Relaxed structures from a DFT study of N on O's site in amorphous InGaZnO4

They can include metastable forms and reference structures, such as a clean host or a free molecule. Learned potentials proposed many of the starting structures, and made any amorphous part.

A periodic cell (Ga24In24NO95Zn24, net moment 1 μB), relaxed in r2SCAN:
168
Lattice="12.8387 0 0 0 12.8387 0 0 0 12.8387" pbc="T T T"
O 9.35 2.926 0.048
O 3.466 3.703 0.152
O 2.307 6.194 0.224
O 12.649 9.509 0.264
In 6.607 12.355 0.304
In 12.712 12.705 0.27
O 5.411 1.25 0.495
O 9.749 6.648 0.541
O 7.025 10.086 0.543
Zn 3.055 10.653 0.524
O 6.548 4.087 0.637
O 9.925 9.816 0.607
In 0.747 7.676 0.682
In 8.452 8.355 0.666
In 1.557 2.583 0.817
Zn 11.199 2.757 0.8
Zn 9.421 11.667 0.959
O 4.832 6.519 1.107
O 2.683 8.685 1.078
O 4.767 11.493 1.387
O 1.517 11.694 1.359
Zn 8.331 3.752 1.54
O 12.595 1.68 1.634
Ga 3.383 5.16 1.602
Zn 4.181 0.451 1.711
O 11.222 12.044 1.655
Zn 11.624 10.102 1.801
O 7.928 12.375 2.002
O 10.461 4.101 2.145
Zn 10.76 6.071 2.109
O 2.608 1.277 2.322
O 1.736 4.087 2.251
O 12.642 6.72 2.317
In 6.065 10.081 2.448
O 7.576 8.366 2.609
O 4.381 3.947 2.701
O 7.537 2.416 2.816
O 7.623 5.329 2.824
Zn 6.038 6.917 2.758
Ga 3.022 8.185 2.858
Ga 1.813 12.471 2.993
Zn 11.743 0.511 3.089
O 2.838 6.353 3.129
Ga 8.309 0.846 3.246
O 4.769 8.606 3.255
O 10.122 1.474 3.648
In 6.221 3.892 3.561
Zn 9.282 8.574 3.633
O 1.581 8.952 3.648
O 11.196 9.387 3.57
In 2.873 2.892 3.713
In 0.729 5.288 3.698
O 9.99 6.801 3.742
Ga 10.589 3.295 3.801
Zn 12.672 8.114 3.861
O 0.427 0.006 4.106
O 3.083 11.713 4.082
Ga 8.648 5.729 4.311
O 12.283 3.686 4.388
O 5.516 5.894 4.37
O 6.16 10.612 4.435
O 4.214 1.787 4.736
Ga 3.677 5.727 4.847
O 8.24 12.722 4.841
O 9.316 4.08 4.902
O 2.269 4.467 4.974
Zn 2.104 10.23 4.962
O 12.816 6.675 5.126
Zn 5.024 9.076 5.246
O 8.927 9.624 5.293
Zn 4.092 12.757 5.326
Ga 7.645 11.036 5.376
O 6.663 3.503 5.561
In 11.066 10.09 5.606
O 11.015 12.127 5.676
Zn 9.803 0.7 5.781
O 3.81 7.307 5.818
O 8.062 6.396 5.95
O 0.446 10.284 6.022
Ga 8.321 3.203 6.244
In 0.18 12.398 6.22
O 3.554 9.91 6.297
In 12.46 3.273 6.427
O 10.63 2.362 6.517
In 5.032 2.558 6.523
O 4.409 4.725 6.519
In 5.919 6.274 6.525
Zn 8.186 8.364 6.611
O 5.35 0.41 6.718
O 6.25 8.438 6.694
O 0.554 1.52 6.806
Ga 12.745 6.496 6.924
O 2.436 12.52 6.919
N 8.318 1.425 7.041
O 7.346 11.123 7.195
O 0.7 4.788 7.262
O 11.29 9.004 7.329
Ga 6.988 0.116 7.467
Zn 9.354 5.922 7.491
In 2.906 8.128 7.511
O 3.22 2.452 7.703
Ga 3.22 11.083 7.699
O 8.606 4.154 7.85
In 2.68 4.505 7.785
O 0.842 7.789 7.815
Ga 1.969 1.186 7.9
O 11.252 5.864 7.868
Ga 0.178 9.671 7.984
O 12.48 11.514 8.244
O 8.902 7.676 8.298
Zn 5.966 9.714 8.25
In 9.924 2.259 8.495
O 5.72 2.788 8.502
O 3.131 6.316 8.606
O 2.052 9.944 8.59
O 6.252 6.079 8.747
O 4.603 11.101 8.867
O 4.502 8.498 9.035
Zn 10.414 8.811 9.039
O 11.859 3.151 9.139
O 7.148 0.113 9.313
In 7.059 4.021 9.441
Ga 11.914 4.983 9.398
Ga 4.66 6.72 9.485
O 10.363 0.535 9.616
O 1.286 0.821 9.572
Ga 4.328 2.674 9.749
Ga 11.422 11.877 9.659
O 2.819 3.737 9.849
O 0.702 5.713 9.904
O 12.461 9.054 9.883
O 10.032 10.602 9.939
Zn 5.346 12.541 9.91
O 7.102 9.442 10.002
In 7.904 7.421 10.103
O 8.723 2.771 10.169
In 8.121 11.37 10.199
Ga 0.599 7.513 10.281
Zn 3.402 9.692 10.252
O 3.99 0.945 10.376
In 0.104 2.186 10.697
O 10.626 5.26 10.713
Ga 2.427 0.135 10.908
O 7.735 5.426 10.928
O 5.523 3.437 11.009
O 9.82 8.118 10.952
O 2.025 8.305 11.189
O 4.386 6.329 11.263
O 6.123 11.457 11.341
In 2.18 4.888 11.404
Zn 0.8 10.106 11.378
O 2.506 11.199 11.396
O 12.199 11.532 11.354
In 9.507 1.305 11.455
Zn 9.201 4.231 11.475
Ga 6.171 9.568 11.741
Zn 10.953 9.775 11.722
Ga 10.704 6.737 11.805
O 12.474 7.034 11.907
O 11.507 1.446 12.036
O 4.412 9.209 11.992
O 0.599 3.664 12.081
O 6.987 7.745 12.081
O 8.598 12.42 12.104
O 1.481 1.012 12.209
In 6.136 5.775 12.377
Ga 3.581 7.606 12.531
Ga 5.225 2.987 12.788

A periodic cell (Ga24In24NO95Zn24, net moment 1 μB), relaxed in HSE06:
168
Lattice="12.8387 0 0 0 12.8387 0 0 0 12.8387" pbc="T T T"
O 9.358 2.944 0.027
O 3.476 3.697 0.151
O 2.316 6.184 0.204
O 12.649 9.487 0.274
In 6.606 12.358 0.311
In 12.713 12.706 0.266
O 5.426 1.256 0.497
O 9.758 6.678 0.549
Zn 3.038 10.656 0.536
O 6.559 4.107 0.6
O 9.913 9.829 0.616
O 7.017 10.089 0.559
In 0.759 7.668 0.692
In 8.455 8.366 0.685
In 1.562 2.575 0.812
Zn 11.197 2.766 0.793
Zn 9.422 11.687 0.95
O 4.836 6.517 1.096
O 2.685 8.671 1.08
O 4.766 11.493 1.392
O 1.504 11.706 1.373
Zn 8.318 3.743 1.527
O 12.6 1.688 1.617
Ga 3.4 5.154 1.591
O 11.229 12.049 1.644
Zn 4.19 0.459 1.705
Zn 11.62 10.107 1.805
O 7.932 12.402 1.988
O 10.461 4.101 2.146
Zn 10.76 6.074 2.114
O 1.75 4.078 2.238
O 2.614 1.281 2.323
O 12.659 6.701 2.311
In 6.056 10.073 2.445
O 7.581 8.366 2.606
O 4.409 3.941 2.687
O 7.532 2.424 2.815
O 7.613 5.326 2.836
Zn 6.038 6.91 2.762
Ga 3.034 8.168 2.855
Ga 1.804 12.49 3.003
Zn 11.756 0.529 3.064
O 2.86 6.341 3.116
Ga 8.294 0.854 3.246
O 4.774 8.606 3.254
O 10.124 1.483 3.638
In 6.228 3.896 3.577
Zn 9.284 8.573 3.649
O 11.214 9.377 3.583
In 2.899 2.904 3.691
In 0.733 5.262 3.685
O 9.976 6.797 3.739
O 1.6 8.924 3.658
Ga 10.58 3.307 3.802
Zn 12.688 8.09 3.866
O 0.417 0.018 4.115
O 3.064 11.729 4.093
Ga 8.64 5.733 4.316
O 12.276 3.674 4.391
O 5.517 5.885 4.381
O 6.19 10.605 4.414
O 4.184 1.802 4.759
Ga 3.678 5.725 4.848
O 8.243 12.752 4.847
O 9.304 4.081 4.9
O 2.277 4.466 4.94
Zn 2.101 10.227 4.957
O 12.8 6.624 5.106
Zn 5.036 9.094 5.249
O 8.934 9.634 5.294
Zn 4.062 12.779 5.348
Ga 7.661 11.057 5.36
O 6.658 3.471 5.558
In 11.071 10.09 5.605
Zn 9.863 0.726 5.697
O 11.021 12.109 5.718
O 3.825 7.297 5.825
O 8.052 6.402 5.95
O 0.444 10.296 6.019
In 0.178 12.388 6.23
Ga 8.316 3.225 6.255
O 3.549 9.905 6.296
In 12.459 3.25 6.416
O 10.615 2.372 6.519
In 5.02 2.562 6.531
O 4.398 4.721 6.515
In 5.903 6.285 6.525
Zn 8.18 8.371 6.615
O 5.361 0.427 6.712
O 6.249 8.44 6.698
O 0.535 1.501 6.825
Ga 12.762 6.461 6.905
O 2.435 12.516 6.946
N 8.295 1.469 7.104
O 0.71 4.752 7.248
O 7.348 11.132 7.17
O 11.283 9.026 7.327
Ga 6.985 0.106 7.468
Zn 9.356 5.935 7.498
In 2.905 8.119 7.5
O 3.205 2.452 7.713
O 0.848 7.795 7.721
Ga 3.207 11.063 7.704
In 2.687 4.503 7.795
Ga 1.96 1.186 7.909
O 8.595 4.173 7.854
O 11.265 5.854 7.857
Ga 0.179 9.654 7.973
O 8.897 7.683 8.313
Zn 5.953 9.702 8.261
O 12.493 11.499 8.265
In 9.915 2.244 8.494
O 5.711 2.8 8.499
O 3.12 6.317 8.597
O 2.05 9.92 8.587
O 6.222 6.061 8.716
O 4.592 11.091 8.865
O 4.489 8.486 9.026
Zn 10.419 8.826 9.038
O 11.837 3.155 9.164
O 7.136 0.079 9.31
In 7.047 4.033 9.425
Ga 11.905 4.986 9.398
Ga 4.651 6.712 9.472
O 10.388 0.548 9.626
O 1.284 0.843 9.588
Ga 11.418 11.87 9.66
Ga 4.334 2.666 9.753
O 2.857 3.766 9.851
O 0.691 5.717 9.907
O 12.472 9.022 9.872
O 10.017 10.615 9.947
Zn 5.336 12.52 9.92
O 7.101 9.443 10.021
In 7.929 7.446 10.126
O 8.717 2.772 10.158
In 8.111 11.371 10.219
Ga 0.592 7.499 10.331
Zn 3.393 9.675 10.253
O 3.981 0.938 10.372
In 0.075 2.175 10.698
O 10.628 5.28 10.718
Ga 2.419 0.137 10.913
O 7.72 5.449 10.898
O 5.537 3.412 11.002
O 9.838 8.127 10.959
O 2.023 8.301 11.204
O 4.414 6.344 11.256
In 9.506 1.32 11.448
Zn 9.189 4.241 11.44
In 2.174 4.869 11.407
Zn 0.791 10.099 11.379
O 2.494 11.201 11.399
O 6.131 11.455 11.362
O 12.187 11.521 11.362
Zn 10.943 9.788 11.736
Ga 10.708 6.746 11.817
Ga 6.171 9.569 11.757
O 12.479 7.014 11.936
O 11.499 1.436 12.039
O 4.417 9.197 11.986
O 0.614 3.638 12.067
O 7.013 7.753 12.096
O 8.592 12.446 12.096
O 1.477 1.002 12.219
In 6.144 5.796 12.367
Ga 3.586 7.598 12.526
Ga 5.239 2.992 12.78

A periodic cell (Ga24In24NO95Zn24, charge -1), relaxed in r2SCAN:
168
Lattice="12.8387 0 0 0 12.8387 0 0 0 12.8387" pbc="T T T"
Ga 5.235 2.994 0.041
O 9.326 2.884 0.084
O 3.464 3.695 0.153
O 2.309 6.193 0.198
O 12.655 9.513 0.264
In 6.598 12.345 0.286
In 12.718 12.684 0.288
O 5.407 1.243 0.53
O 9.771 6.65 0.535
O 7.022 10.072 0.539
Zn 3.054 10.637 0.524
In 0.753 7.674 0.644
O 9.928 9.807 0.581
O 6.574 4.098 0.674
In 8.455 8.343 0.657
In 1.544 2.57 0.827
Zn 11.165 2.704 0.859
Zn 9.426 11.662 0.931
O 4.831 6.503 1.074
O 2.683 8.669 1.066
O 4.764 11.473 1.388
O 1.539 11.699 1.371
Zn 8.315 3.721 1.594
Ga 3.375 5.156 1.595
Zn 4.19 0.425 1.747
O 12.601 1.654 1.658
O 11.222 12.02 1.658
Zn 11.611 10.079 1.796
O 7.941 12.426 1.919
Zn 10.784 6.05 2.092
O 1.744 4.079 2.244
O 10.437 4.09 2.164
O 2.625 1.284 2.346
O 12.656 6.729 2.303
In 6.049 10.042 2.437
O 7.582 8.351 2.598
O 4.418 3.947 2.664
Zn 6.031 6.883 2.752
O 7.504 2.417 2.899
O 7.57 5.34 2.866
Ga 2.99 8.175 2.868
Ga 1.821 12.478 3.006
Zn 11.714 0.469 3.123
O 2.81 6.341 3.093
Ga 8.302 0.826 3.241
O 4.757 8.556 3.207
O 10.11 1.47 3.595
Zn 9.273 8.563 3.639
O 1.563 9.021 3.605
O 11.186 9.383 3.572
In 2.919 2.91 3.71
In 6.2 3.887 3.655
In 0.736 5.296 3.692
O 10.007 6.797 3.707
Ga 10.589 3.269 3.832
Zn 12.685 8.131 3.86
O 0.432 0.004 4.109
O 3.107 11.762 4.107
Ga 8.681 5.722 4.29
O 12.291 3.703 4.37
O 5.467 5.932 4.41
O 6.109 10.516 4.435
O 4.344 1.858 4.708
O 8.224 12.593 4.718
O 9.278 4.062 4.867
Ga 3.634 5.781 4.896
O 2.274 4.463 4.957
Zn 2.141 10.233 4.971
O 12.822 6.699 5.137
Zn 4.98 8.967 5.231
O 8.904 9.601 5.301
Ga 7.591 11.004 5.347
Zn 4.132 12.811 5.339
O 3.485 7.443 5.647
In 11.042 10.106 5.596
O 11.012 12.145 5.616
O 6.669 3.703 5.715
Zn 9.708 0.626 5.86
O 8.145 6.415 5.933
O 0.459 10.289 6.019
In 0.168 12.404 6.212
Ga 8.37 3.174 6.277
O 3.592 9.956 6.309
In 12.471 3.297 6.424
O 10.632 2.489 6.495
O 4.366 4.813 6.544
In 6.09 6.069 6.529
In 5.034 2.596 6.573
Zn 8.127 8.362 6.605
O 6.183 8.3 6.679
O 5.372 0.461 6.751
O 0.503 1.511 6.835
Ga 12.75 6.521 6.938
O 2.443 12.554 6.914
N 8.376 1.435 7.044
O 0.706 4.818 7.25
O 7.275 11.112 7.174
O 11.302 9.002 7.303
Ga 7.053 0.169 7.457
Zn 9.394 5.946 7.509
In 2.904 8.156 7.499
O 3.148 2.504 7.583
Ga 3.212 11.115 7.7
In 2.665 4.529 7.826
Ga 1.953 1.214 7.893
O 8.601 4.221 7.864
O 11.275 5.92 7.927
O 0.833 7.782 7.907
Ga 0.171 9.693 7.975
Zn 5.95 9.723 8.202
O 12.463 11.526 8.229
O 8.889 7.703 8.289
In 9.893 2.218 8.46
O 5.659 2.864 8.559
O 3.133 6.353 8.603
O 2.039 9.962 8.571
O 6.279 6.064 8.771
O 4.573 11.108 8.892
O 4.51 8.518 9.016
Zn 10.415 8.811 9.018
O 11.86 3.142 9.157
O 7.155 0.09 9.313
In 7.113 4.011 9.448
Ga 11.918 4.964 9.42
Ga 4.679 6.74 9.459
O 10.425 0.557 9.64
O 1.314 0.836 9.581
Ga 11.427 11.869 9.664
Ga 4.367 2.713 9.879
O 2.848 3.739 9.86
O 0.718 5.696 9.903
O 12.429 9.077 9.873
O 10.03 10.601 9.919
Zn 5.353 12.548 9.892
O 7.09 9.43 9.993
In 7.906 7.412 10.098
O 8.747 2.774 10.187
Ga 0.618 7.529 10.186
Zn 3.411 9.7 10.249
In 8.109 11.344 10.191
O 4.015 0.964 10.414
In 0.063 2.154 10.707
O 10.646 5.232 10.75
Ga 2.443 0.145 10.92
O 7.77 5.419 10.943
O 9.819 8.107 10.938
O 5.574 3.461 11.097
O 2.01 8.333 11.141
O 4.405 6.338 11.238
O 6.099 11.444 11.34
In 2.149 4.884 11.402
Zn 0.813 10.094 11.367
O 2.518 11.207 11.401
O 12.216 11.525 11.352
In 9.505 1.291 11.455
Zn 9.219 4.21 11.519
Ga 6.17 9.555 11.735
Zn 10.974 9.753 11.701
Ga 10.719 6.737 11.793
O 12.486 7.06 11.854
O 4.411 9.194 11.992
O 11.496 1.422 12.078
O 0.597 3.64 12.077
O 6.987 7.732 12.075
O 8.6 12.392 12.066
O 1.476 1 12.219
In 6.143 5.738 12.344
Ga 3.625 7.582 12.553

A periodic cell (Ga24In24NO95Zn24, charge -1), relaxed in HSE06:
168
Lattice="12.8387 0 0 0 12.8387 0 0 0 12.8387" pbc="T T T"
Ga 5.245 2.999 0.023
O 9.338 2.907 0.059
O 3.473 3.691 0.157
O 2.315 6.187 0.178
O 12.654 9.493 0.275
In 6.599 12.351 0.293
In 12.717 12.69 0.286
O 5.42 1.251 0.526
O 9.786 6.682 0.543
Zn 3.038 10.645 0.534
O 6.579 4.115 0.64
O 9.917 9.822 0.587
O 7.015 10.079 0.552
In 0.756 7.665 0.656
In 8.461 8.356 0.672
In 1.548 2.564 0.826
Zn 11.165 2.717 0.851
Zn 9.429 11.682 0.92
O 4.832 6.499 1.068
O 2.679 8.659 1.061
O 4.763 11.476 1.392
O 1.526 11.712 1.382
O 12.603 1.662 1.644
Zn 8.305 3.709 1.58
Ga 3.392 5.152 1.583
O 11.229 12.026 1.649
Zn 4.197 0.435 1.738
Zn 11.604 10.085 1.801
O 7.948 12.455 1.902
Zn 10.775 6.048 2.103
O 1.754 4.073 2.233
O 10.43 4.084 2.173
O 2.629 1.288 2.345
O 12.666 6.711 2.301
In 6.038 10.032 2.43
O 7.588 8.348 2.591
O 4.436 3.947 2.665
Zn 6.028 6.877 2.755
O 7.498 2.417 2.893
O 7.566 5.33 2.879
Ga 2.998 8.16 2.857
Ga 1.811 12.496 3.013
Zn 11.719 0.486 3.105
O 2.824 6.332 3.082
Ga 8.3 0.832 3.239
O 4.757 8.555 3.199
O 10.108 1.473 3.608
O 1.58 8.994 3.613
O 11.198 9.372 3.586
In 2.932 2.921 3.69
In 6.208 3.888 3.658
In 0.742 5.279 3.681
O 9.99 6.782 3.719
Zn 9.273 8.551 3.658
Ga 10.58 3.274 3.842
Zn 12.697 8.111 3.866
O 0.42 0.01 4.114
O 3.086 11.774 4.114
Ga 8.67 5.708 4.305
O 12.286 3.701 4.368
O 5.468 5.926 4.419
O 6.131 10.499 4.414
O 4.291 1.864 4.739
O 8.224 12.59 4.706
O 9.268 4.05 4.883
O 2.279 4.462 4.93
Ga 3.635 5.776 4.892
Zn 2.131 10.236 4.965
O 12.824 6.661 5.127
Zn 4.981 8.975 5.232
O 8.909 9.6 5.308
Ga 7.596 11.002 5.338
Zn 4.095 12.828 5.365
In 11.042 10.112 5.595
O 6.652 3.661 5.697
O 3.512 7.427 5.663
O 11.012 12.136 5.651
Zn 9.716 0.639 5.839
O 8.124 6.404 5.941
O 0.453 10.307 6.019
In 0.159 12.405 6.218
Ga 8.344 3.17 6.287
O 3.581 9.947 6.307
In 12.492 3.279 6.405
O 10.659 2.488 6.515
O 4.361 4.809 6.544
In 6.062 6.097 6.532
In 5.02 2.597 6.579
Zn 8.131 8.352 6.613
O 5.386 0.477 6.743
O 6.189 8.308 6.678
O 0.526 1.503 6.826
Ga 12.769 6.487 6.927
O 2.453 12.549 6.941
N 8.39 1.433 7.043
O 0.724 4.787 7.243
O 7.267 11.117 7.153
O 11.293 9.035 7.306
Ga 7.059 0.169 7.448
Zn 9.392 5.937 7.514
In 2.896 8.146 7.493
O 3.155 2.502 7.63
Ga 3.203 11.093 7.704
In 2.678 4.528 7.84
Ga 1.955 1.21 7.905
O 8.584 4.218 7.862
O 11.285 5.898 7.907
O 0.831 7.782 7.851
Ga 0.17 9.686 7.969
Zn 5.944 9.724 8.204
O 12.476 11.523 8.247
O 8.891 7.694 8.305
In 9.89 2.21 8.452
O 5.659 2.874 8.553
O 3.13 6.354 8.599
O 2.036 9.942 8.568
O 6.258 6.057 8.745
O 4.562 11.101 8.895
O 4.501 8.513 8.999
Zn 10.417 8.828 9.019
O 11.845 3.147 9.193
O 7.15 0.064 9.3
In 7.1 4.019 9.437
Ga 11.91 4.968 9.419
Ga 4.677 6.741 9.449
O 10.441 0.57 9.645
O 1.309 0.857 9.594
Ga 11.423 11.871 9.667
Ga 4.366 2.707 9.867
O 2.874 3.771 9.872
O 0.706 5.702 9.909
O 12.445 9.059 9.87
O 10.018 10.617 9.922
Zn 5.35 12.537 9.895
O 7.095 9.435 10.01
In 7.927 7.433 10.117
O 8.743 2.776 10.171
Ga 0.617 7.523 10.22
Zn 3.412 9.695 10.246
In 8.104 11.352 10.207
O 4.004 0.958 10.404
In 0.044 2.147 10.712
O 10.645 5.26 10.749
Ga 2.435 0.149 10.923
O 7.752 5.438 10.918
O 9.835 8.119 10.944
O 5.578 3.437 11.081
O 2.021 8.324 11.148
O 4.44 6.363 11.232
In 9.509 1.309 11.445
In 2.13 4.869 11.408
Zn 0.805 10.09 11.369
O 2.504 11.21 11.402
O 6.114 11.449 11.354
O 12.202 11.519 11.361
Zn 9.211 4.223 11.48
Ga 6.174 9.56 11.747
Zn 10.965 9.77 11.712
Ga 10.727 6.752 11.803
O 12.496 7.05 11.873
O 4.419 9.191 11.985
O 11.492 1.414 12.079
O 0.604 3.619 12.075
O 7.014 7.742 12.09
O 8.598 12.421 12.056
O 1.473 0.995 12.228
In 6.148 5.763 12.342
Ga 3.613 7.585 12.53
